Relaxed structures: BeAg2SnS4

In BeAg2SnS4, every S atom was replaced by Se or Te. Each began in the structure of BeAg2SnS4, and the atoms and the lattice relaxed within its symmetry.

BeAg2SnS4 (I-42m), relaxed in MS0 (VASP):
{"group": "I-42m", "cell": {"a": 5.263, "c": 12.216}, "sites": [["Ag", "4d", 0, 0.5, 0.25], ["Be", "2a", 0, 0, 0], ["S", "8i", 0.225, 0.225, 0.8919], ["Sn", "2b", 0, 0, 0.5]]}

BeAg2SnTe4 (I-42m), relaxed in PBEsol (VASP):
{"group": "I-42m", "cell": {"a": 6.063, "c": 12.796}, "sites": [["Ag", "4d", 0, 0.5, 0.25], ["Be", "2a", 0, 0, 0], ["Sn", "2b", 0, 0, 0.5], ["Te", "8i", 0.2233, 0.2233, 0.8797]]}

BeAg2SnTe4 (I-42m), relaxed in PBEsol+SOC (our DFT code):
{"group": "I-42m", "cell": {"a": 6.074, "c": 12.756}, "sites": [["Ag", "4d", 0, 0.5, 0.25], ["Be", "2a", 0, 0, 0], ["Sn", "2b", 0, 0, 0.5], ["Te", "8i", 0.2227, 0.2227, 0.8796]]}

BeAg2SnTe4 (I-42m), relaxed in MS0 (VASP):
{"group": "I-42m", "cell": {"a": 6.081, "c": 12.799}, "sites": [["Ag", "4d", 0, 0.5, 0.25], ["Be", "2a", 0, 0, 0], ["Sn", "2b", 0, 0, 0.5], ["Te", "8i", 0.2251, 0.2251, 0.8793]]}

BeAg2SnSe4 (I-42m), held on the lattice of BeAg2SnS4, relaxed in r2SCAN (our DFT code):
{"group": "I-42m", "cell": {"a": 5.251, "c": 12.267}, "sites": [["Ag", "4d", 0, 0.5, 0.25], ["Be", "2a", 0, 0, 0], ["Se", "8i", 0.2211, 0.2211, 0.8876], ["Sn", "2b", 0, 0, 0.5]]}

BeAg2SnSe4 (I-42m), held on the lattice of BeAg2SnS4, relaxed in PBEsol (VASP):
{"group": "I-42m", "cell": {"a": 5.237, "c": 11.959}, "sites": [["Ag", "4d", 0, 0.5, 0.25], ["Be", "2a", 0, 0, 0], ["Se", "8i", 0.219, 0.219, 0.8856], ["Sn", "2b", 0, 0, 0.5]]}

BeAg2SnSe4 (I-42m), held on the lattice of BeAg2SnS4, relaxed in MS0 (VASP):
{"group": "I-42m", "cell": {"a": 5.263, "c": 12.216}, "sites": [["Ag", "4d", 0, 0.5, 0.25], ["Be", "2a", 0, 0, 0], ["Se", "8i", 0.2204, 0.2204, 0.8863], ["Sn", "2b", 0, 0, 0.5]]}
